Relaxed structures from a DFT study of MoCp(CO)2(NO) adsorbed on Mo(321) precovered with 1.8 (Cp) per nm²

They can include metastable forms and reference structures, such as a clean host or a free molecule. Learned potentials proposed many of the starting structures, and made any amorphous part.

A slab (C22H20Mo100NO3), relaxed in rev-vdW-DF2 with the first 45 atoms held:
146
Lattice="13.6343 0 0 -5.9991 12.2436 0 0 0 25" pbc="T T F"
Mo 0 0 6
Mo 2.363 1.36 6
Mo 4.727 2.721 6
Mo 7.09 4.081 6
Mo 9.453 5.442 6
Mo -1.818 6.802 6
Mo 0.545 8.162 6
Mo 2.909 9.523 6
Mo 5.272 10.883 6
Mo 9.271 0.291 6.841
Mo 11.635 1.652 6.841
Mo 0.364 3.012 6.841
Mo 2.727 4.373 6.841
Mo 5.09 5.733 6.841
Mo 7.453 7.093 6.841
Mo -3.818 8.454 6.841
Mo -1.454 9.814 6.841
Mo 0.909 11.175 6.841
Mo 4.908 0.583 7.683
Mo 7.272 1.943 7.683
Mo 9.635 3.304 7.683
Mo -1.636 4.664 7.683
Mo 0.727 6.025 7.683
Mo 3.09 7.385 7.683
Mo 5.454 8.745 7.683
Mo 7.817 10.106 7.683
Mo -3.454 11.466 7.683
Mo 0.545 0.875 8.525
Mo 2.909 2.235 8.525
Mo 5.272 3.595 8.525
Mo 7.635 4.956 8.525
Mo 9.998 6.316 8.525
Mo -1.272 7.677 8.525
Mo 1.091 9.037 8.525
Mo 3.454 10.397 8.525
Mo 5.817 11.758 8.525
Mo 9.817 1.166 9.366
Mo 12.18 2.526 9.366
Mo 0.909 3.887 9.366
Mo 3.272 5.247 9.366
Mo 5.636 6.608 9.366
Mo 7.999 7.968 9.366
Mo -3.272 9.328 9.366
Mo -0.909 10.689 9.366
Mo 1.454 12.049 9.366
Mo 3.094 0.099 10.217
Mo 7.833 2.834 10.193
Mo 10.196 4.2 10.206
Mo -1.087 5.557 10.227
Mo 1.267 6.921 10.218
Mo 3.637 8.274 10.204
Mo 5.992 9.638 10.213
Mo -5.278 10.982 10.205
Mo 5.439 1.463 10.258
Mo 12.367 0.398 11.048
Mo 1.092 1.742 11.021
Mo 5.814 4.491 11.041
Mo 3.998 11.296 11.047
Mo 3.433 3.12 11.112
Mo 8.216 5.856 11.062
Mo -3.066 7.228 11.089
Mo -0.701 8.582 11.06
Mo 1.649 9.95 11.08
Mo 8.001 0.689 11.925
Mo 10.373 2.057 11.858
Mo -0.883 3.423 11.909
Mo 1.482 4.799 11.905
Mo 3.832 6.135 11.853
Mo 6.191 7.484 11.854
Mo 8.547 8.86 11.882
Mo -2.698 10.229 11.896
Mo -0.347 11.59 11.895
Mo 6.135 2.44 12.709
Mo 8.428 3.724 12.721
Mo 1.882 7.806 12.703
Mo 4.202 9.157 12.746
Mo 6.522 10.507 12.725
Mo -4.737 11.817 12.693
Mo 10.758 5.082 12.802
Mo -0.507 6.385 12.773
Mo 3.708 0.935 12.9
Mo 1.476 2.367 13.538
Mo 6.349 5.417 13.497
Mo -2.616 8.1 13.452
Mo 2.163 10.806 13.545
Mo 12.775 1.226 13.551
Mo 3.904 3.904 13.59
Mo 8.697 6.71 13.593
Mo -0.2 9.389 13.561
Mo 4.492 12.191 13.579
Mo 2.107 5.737 14.233
N 4.862 2.081 14.288
Mo 10.94 2.985 14.306
Mo -0.33 4.315 14.286
Mo 4.39 6.909 14.289
Mo 6.739 8.411 14.253
Mo -4.619 9.748 14.262
Mo 6.117 0.27 14.428
Mo 8.588 1.581 14.391
Mo -2.115 11.051 14.41
C 2.251 0.488 14.664
C 2.132 3.57 15.152
O -4.071 11.52 15.345
H 2.323 8.906 15.541
C 1.348 9.392 15.482
C 11.741 0.317 15.625
Mo 3.317 1.997 15.62
C 7.498 5.765 15.583
O 7.278 1.295 15.734
C 0.13 8.67 15.681
O 1.317 4.494 15.766
C 6.007 5.857 15.766
H 0.046 7.593 15.811
C 1.119 10.821 15.76
C 10.277 0.461 15.876
C 12.353 1.621 15.924
H 8.013 4.845 15.869
C -0.928 9.624 15.934
H 6.253 11.633 15.891
C 8.054 7.071 15.967
C -0.332 10.968 16.136
H -0.223 1.739 16.168
C 5.726 7.263 16.204
C 10.055 1.879 16.298
H 5.515 5.021 16.271
H 9.089 7.206 16.29
C 11.348 2.527 16.436
C 6.996 7.939 16.423
H -1.845 9.29 16.432
H 1.837 11.377 16.369
H 3.773 11.896 16.413
H 4.856 7.52 16.824
H 9.215 2.17 16.933
H 11.551 3.378 17.087
H 7.136 8.803 17.073
H -0.529 11.491 17.073
H 5.67 1.304 17.448
H -2.475 11.829 17.511
C 3.502 0.669 17.576
C 4.619 1.559 17.573
H 1.302 1.048 17.721
C 2.314 1.445 17.698
C 4.114 2.882 17.681
H 4.709 3.792 17.704
C 2.69 2.812 17.757
H 2.016 3.66 17.834

A slab (C22H20Mo100NO3), relaxed in rev-vdW-DF2 with the first 45 atoms held:
146
Lattice="13.6343 0 0 -5.9991 12.2436 0 0 0 25" pbc="T T F"
Mo 0 0 6
Mo 2.363 1.36 6
Mo 4.727 2.721 6
Mo 7.09 4.081 6
Mo 9.453 5.442 6
Mo -1.818 6.802 6
Mo 0.545 8.162 6
Mo 2.909 9.523 6
Mo 5.272 10.883 6
Mo 9.271 0.291 6.841
Mo 11.635 1.652 6.841
Mo 0.364 3.012 6.841
Mo 2.727 4.373 6.841
Mo 5.09 5.733 6.841
Mo 7.453 7.093 6.841
Mo -3.818 8.454 6.841
Mo -1.454 9.814 6.841
Mo 0.909 11.175 6.841
Mo 4.908 0.583 7.683
Mo 7.272 1.943 7.683
Mo 9.635 3.304 7.683
Mo -1.636 4.664 7.683
Mo 0.727 6.025 7.683
Mo 3.09 7.385 7.683
Mo 5.454 8.745 7.683
Mo 7.817 10.106 7.683
Mo -3.454 11.466 7.683
Mo 0.545 0.875 8.525
Mo 2.909 2.235 8.525
Mo 5.272 3.595 8.525
Mo 7.635 4.956 8.525
Mo 9.998 6.316 8.525
Mo -1.272 7.677 8.525
Mo 1.091 9.037 8.525
Mo 3.454 10.397 8.525
Mo 5.817 11.758 8.525
Mo 9.817 1.166 9.366
Mo 12.18 2.526 9.366
Mo 0.909 3.887 9.366
Mo 3.272 5.247 9.366
Mo 5.636 6.608 9.366
Mo 7.999 7.968 9.366
Mo -3.272 9.328 9.366
Mo -0.909 10.689 9.366
Mo 1.454 12.049 9.366
Mo 3.082 0.113 10.178
Mo 5.474 1.476 10.184
Mo 7.852 2.841 10.232
Mo 10.201 4.192 10.233
Mo 3.623 8.274 10.222
Mo 5.984 9.627 10.206
Mo -5.277 10.998 10.187
Mo -1.095 5.564 10.279
Mo 1.253 6.91 10.251
Mo 12.376 0.415 11.037
Mo 5.867 4.511 11.049
Mo 1.101 1.778 11.129
Mo 3.483 3.147 11.056
Mo 8.236 5.859 11.069
Mo -3.052 7.204 11.053
Mo -0.71 8.583 11.101
Mo 1.651 9.939 11.075
Mo 4.01 11.306 11.052
Mo 8.005 0.698 11.893
Mo -0.861 3.434 11.916
Mo 1.465 4.757 11.884
Mo 3.827 6.124 11.883
Mo 6.138 7.492 11.892
Mo 8.554 8.859 11.878
Mo -2.72 10.23 11.868
Mo -0.354 11.567 11.893
Mo 10.385 2.059 11.977
Mo 3.706 0.965 12.64
Mo 6.081 2.34 12.736
Mo 4.148 9.144 12.746
Mo 6.502 10.476 12.669
Mo -4.723 11.792 12.72
Mo 8.4 3.716 12.77
Mo 1.863 7.76 12.783
Mo 10.764 5.056 12.899
Mo -0.482 6.464 12.965
Mo 4.049 3.997 13.436
Mo 6.357 5.336 13.454
Mo 8.62 6.782 13.478
Mo -2.569 8.172 13.513
Mo -0.143 9.481 13.502
Mo 2.15 10.813 13.466
Mo 4.445 12.121 13.467
Mo 12.842 1.024 13.615
Mo 1.839 2.472 13.707
Mo 2.081 5.495 14.201
Mo 6.659 8.341 14.233
Mo 6.076 0.284 14.254
Mo 10.939 2.855 14.343
Mo -0.209 4.173 14.278
Mo -4.581 9.779 14.318
Mo -2.313 11.141 14.308
Mo 8.513 1.556 14.491
Mo 4.352 6.967 14.469
C 7.542 11.376 14.615
C 3.174 0.924 14.795
N 0.154 2.123 15.06
C 10.254 6.388 15.067
C -2.42 5.226 15.214
C -1.053 5.893 15.33
C -1.276 7.393 15.272
O 7.129 10.196 15.275
O 4.362 0.668 15.491
H 9.22 6.212 15.481
Mo 1.242 0.446 15.613
C -2.706 7.62 15.562
H -0.524 8.021 15.773
O -0.782 2.923 15.857
H 10.953 4.593 16.085
H -0.452 5.636 16.228
H 8.482 4.058 16.345
H 4.242 9.512 16.256
H 6.245 2.565 16.388
C 8.443 2.973 16.418
C 3.122 7.584 16.442
C 5.43 7.606 16.428
H 2.086 7.912 16.4
H -3.07 8.174 16.436
C 4.254 8.431 16.366
C 9.575 2.083 16.497
C 7.264 2.19 16.451
C 9.068 0.74 16.599
C 7.639 0.811 16.559
C 3.573 6.227 16.567
C 5.007 6.237 16.567
H 6.459 7.958 16.601
H 10.614 2.363 16.714
H 5.657 5.38 16.725
H 0.961 12.212 16.722
H 2.945 5.356 16.773
H 3.666 12.088 16.754
H 8.495 10.209 17.38
H -2.653 11.299 17.375
C -4.899 11.263 17.486
C -3.593 11.836 17.477
C 0.154 0.072 17.654
C 2.269 1.002 17.657
H 3.083 1.722 17.652
H 6.708 12.207 17.668
C 0.883 1.296 17.756
H 0.442 2.286 17.836

A slab (C22H20Mo100NO3), relaxed in rev-vdW-DF2 with the first 45 atoms held:
146
Lattice="13.6343 0 0 -5.9991 12.2436 0 0 0 25" pbc="T T F"
Mo 0 0 6
Mo 2.363 1.36 6
Mo 4.727 2.721 6
Mo 7.09 4.081 6
Mo 9.453 5.442 6
Mo -1.818 6.802 6
Mo 0.545 8.162 6
Mo 2.909 9.523 6
Mo 5.272 10.883 6
Mo 9.271 0.291 6.841
Mo 11.635 1.652 6.841
Mo 0.364 3.012 6.841
Mo 2.727 4.373 6.841
Mo 5.09 5.733 6.841
Mo 7.453 7.093 6.841
Mo -3.818 8.454 6.841
Mo -1.454 9.814 6.841
Mo 0.909 11.175 6.841
Mo 4.908 0.583 7.683
Mo 7.272 1.943 7.683
Mo 9.635 3.304 7.683
Mo -1.636 4.664 7.683
Mo 0.727 6.025 7.683
Mo 3.09 7.385 7.683
Mo 5.454 8.745 7.683
Mo 7.817 10.106 7.683
Mo -3.454 11.466 7.683
Mo 0.545 0.875 8.525
Mo 2.909 2.235 8.525
Mo 5.272 3.595 8.525
Mo 7.635 4.956 8.525
Mo 9.998 6.316 8.525
Mo -1.272 7.677 8.525
Mo 1.091 9.037 8.525
Mo 3.454 10.397 8.525
Mo 5.817 11.758 8.525
Mo 9.817 1.166 9.366
Mo 12.18 2.526 9.366
Mo 0.909 3.887 9.366
Mo 3.272 5.247 9.366
Mo 5.636 6.608 9.366
Mo 7.999 7.968 9.366
Mo -3.272 9.328 9.366
Mo -0.909 10.689 9.366
Mo 1.454 12.049 9.366
Mo 3.076 0.106 10.176
Mo 5.464 1.465 10.176
Mo 7.829 2.846 10.194
Mo 10.201 4.194 10.229
Mo -1.079 5.558 10.229
Mo 3.615 8.266 10.235
Mo 5.982 9.646 10.218
Mo -5.298 10.995 10.205
Mo 1.271 6.9 10.253
Mo 3.485 3.149 11.046
Mo 5.86 4.505 11.027
Mo 12.361 0.416 11.08
Mo 1.085 1.772 11.109
Mo 8.207 5.875 11.077
Mo -3.044 7.218 11.06
Mo -0.689 8.562 11.086
Mo 1.627 9.919 11.058
Mo 4.01 11.28 11.066
Mo 7.995 0.685 11.849
Mo 10.352 2.047 11.88
Mo -0.899 3.425 11.937
Mo 1.45 4.738 11.871
Mo 3.848 6.1 11.885
Mo 6.163 7.506 11.86
Mo 8.515 8.873 11.912
Mo -2.724 10.213 11.868
Mo -0.352 11.566 11.87
Mo 3.729 0.944 12.635
Mo 6.061 2.352 12.694
Mo 8.387 3.711 12.738
Mo 4.16 9.159 12.729
Mo -4.708 11.825 12.72
Mo 10.746 5.051 12.753
Mo 6.466 10.527 12.798
Mo -0.5 6.396 12.913
Mo 1.837 7.768 12.851
Mo 4.036 3.963 13.444
Mo 8.757 6.772 13.482
Mo -2.647 8.127 13.481
Mo -0.246 9.42 13.499
Mo 2.133 10.861 13.534
Mo 12.838 1.233 13.642
Mo 1.843 2.477 13.612
Mo 6.373 5.385 13.593
Mo 4.398 12.213 13.586
Mo 6.126 0.263 14.28
Mo 8.475 1.619 14.293
Mo 2.112 5.407 14.272
Mo 4.395 6.986 14.295
Mo 6.616 8.302 14.304
Mo -4.565 9.814 14.3
Mo -2.295 11.056 14.324
Mo 10.815 2.983 14.365
Mo -0.335 4.12 14.482
C 7.591 11.525 14.556
C 3.203 0.861 14.776
C 0.393 7.656 14.866
N 0.373 2.289 14.997
O 7.016 10.351 15.086
C -0.412 6.401 15.285
H -0.154 8.584 15.32
C 1.768 7.473 15.443
O 4.363 0.612 15.504
Mo 1.231 0.566 15.579
H 2.416 8.335 15.639
C 3.269 11.238 15.625
C 7.7 6.349 15.719
O 11.75 3.761 15.778
C 6.848 5.169 15.787
H 8.804 6.259 15.781
H -1.386 6.615 15.755
C 1.789 11.307 15.825
H 3.822 10.336 15.902
C 9.812 0.321 15.971
H 7.203 4.154 15.952
C 0.561 5.566 16.084
C 5.524 5.646 16.087
C 7.488 0.464 16.258
H 10.848 0.486 16.273
C 1.793 6.302 16.278
C 6.99 7.5 16.286
H 1.289 10.472 16.327
H 4.721 4.993 16.43
C 5.583 7.086 16.359
C 8.743 1.165 16.456
H 6.614 0.722 16.865
H 0.226 4.874 16.864
H 4.864 7.579 17.021
H 7.448 8.228 16.962
H 8.883 2.033 17.101
H 2.512 6.119 17.078
H -4.745 10.269 17.353
H 6.651 11.778 17.439
C -4.782 11.351 17.456
H -2.615 11.926 17.531
C 7.67 12.149 17.524
C -3.661 12.217 17.57
C 0.429 1.262 17.687
C 1.854 1.31 17.713
H -0.243 2.117 17.715
H 2.469 2.204 17.794

A slab (C22H20Mo100NO3), relaxed in rev-vdW-DF2 with the first 45 atoms held:
146
Lattice="13.6343 0 0 -5.9991 12.2436 0 0 0 25" pbc="T T F"
Mo 0 0 6
Mo 2.363 1.36 6
Mo 4.727 2.721 6
Mo 7.09 4.081 6
Mo 9.453 5.442 6
Mo -1.818 6.802 6
Mo 0.545 8.162 6
Mo 2.909 9.523 6
Mo 5.272 10.883 6
Mo 9.271 0.291 6.841
Mo 11.635 1.652 6.841
Mo 0.364 3.012 6.841
Mo 2.727 4.373 6.841
Mo 5.09 5.733 6.841
Mo 7.453 7.093 6.841
Mo -3.818 8.454 6.841
Mo -1.454 9.814 6.841
Mo 0.909 11.175 6.841
Mo 4.908 0.583 7.683
Mo 7.272 1.943 7.683
Mo 9.635 3.304 7.683
Mo -1.636 4.664 7.683
Mo 0.727 6.025 7.683
Mo 3.09 7.385 7.683
Mo 5.454 8.745 7.683
Mo 7.817 10.106 7.683
Mo -3.454 11.466 7.683
Mo 0.545 0.875 8.525
Mo 2.909 2.235 8.525
Mo 5.272 3.595 8.525
Mo 7.635 4.956 8.525
Mo 9.998 6.316 8.525
Mo -1.272 7.677 8.525
Mo 1.091 9.037 8.525
Mo 3.454 10.397 8.525
Mo 5.817 11.758 8.525
Mo 9.817 1.166 9.366
Mo 12.18 2.526 9.366
Mo 0.909 3.887 9.366
Mo 3.272 5.247 9.366
Mo 5.636 6.608 9.366
Mo 7.999 7.968 9.366
Mo -3.272 9.328 9.366
Mo -0.909 10.689 9.366
Mo 1.454 12.049 9.366
Mo 3.088 0.103 10.206
Mo 5.434 1.476 10.24
Mo 7.835 2.831 10.2
Mo 10.196 4.202 10.209
Mo -1.084 5.561 10.223
Mo 1.266 6.927 10.219
Mo 3.633 8.267 10.242
Mo 5.981 9.624 10.227
Mo -5.279 10.978 10.2
Mo 12.371 0.402 11.043
Mo 1.096 1.746 11.023
Mo 8.216 5.846 11.044
Mo 3.999 11.289 11.048
Mo 3.429 3.122 11.11
Mo 5.821 4.492 11.068
Mo -3.065 7.231 11.087
Mo -0.689 8.584 11.062
Mo 1.671 9.937 11.067
Mo 3.802 6.121 11.839
Mo 8.001 0.701 11.89
Mo 10.374 2.049 11.857
Mo -0.896 3.431 11.909
Mo 1.462 4.805 11.88
Mo 6.211 7.456 11.879
Mo 8.524 8.843 11.857
Mo -2.734 10.236 11.923
Mo -0.355 11.581 11.876
Mo 6.15 2.393 12.714
Mo 8.432 3.714 12.749
Mo 6.539 10.508 12.713
Mo -4.777 11.852 12.692
Mo 10.754 5.061 12.769
Mo -0.523 6.404 12.8
Mo 1.854 7.815 12.843
Mo 4.213 9.159 12.839
Mo 3.668 0.936 12.866
Mo 6.331 5.333 13.445
Mo 1.491 2.515 13.518
Mo -2.521 8.118 13.491
Mo -0.26 9.486 13.498
Mo 2.11 10.789 13.453
Mo 4.521 12.226 13.542
Mo 12.804 1.245 13.578
Mo 3.965 3.874 13.648
Mo 8.738 6.745 13.616
N 4.871 2.025 14.276
Mo 10.941 2.958 14.294
Mo -0.337 4.332 14.342
Mo 1.989 5.666 14.303
Mo 4.451 6.775 14.255
Mo 6.745 8.356 14.287
Mo -4.668 9.676 14.319
Mo -2.222 11.062 14.312
Mo 6.095 0.246 14.386
Mo 8.62 1.48 14.405
C 2.152 0.528 14.601
C 2.837 9.115 14.857
C 2.147 3.577 15.224
C 1.968 7.899 15.235
H 2.351 10.062 15.318
O -4.072 11.544 15.308
C 4.196 8.855 15.438
C 11.746 0.278 15.614
Mo 3.328 1.953 15.583
O 7.297 0.906 15.738
C -3.591 7.658 15.732
H 1.009 8.169 15.708
H 4.876 9.684 15.669
C 9.166 6.499 15.803
H -2.49 7.546 15.794
C 10.276 0.402 15.856
C 12.352 1.581 15.929
O 1.3 4.403 15.912
H 6.274 11.6 15.877
H 9.493 5.473 15.964
C 2.885 6.992 16.029
C 7.849 7.009 16.081
H -0.232 1.69 16.215
C 10.043 1.825 16.266
C 4.146 7.67 16.257
C -4.281 8.828 16.281
C 11.332 2.489 16.421
H 7.03 6.374 16.421
C 7.937 8.45 16.352
H 3.761 11.84 16.392
H 2.509 6.291 16.781
H 9.204 2.108 16.908
H -3.808 9.558 16.944
H 7.231 8.955 17.019
H 11.522 3.31 17.114
H 4.845 7.44 17.061
H 5.897 2.078 17.242
H -1.36 11.947 17.333
C 4.163 0.677 17.43
C 4.835 1.939 17.438
C 2.771 0.925 17.643
H 1.988 0.171 17.66
C 3.87 2.953 17.659
H 4.059 4.024 17.689
C 2.589 2.324 17.789
H 1.646 2.84 17.949
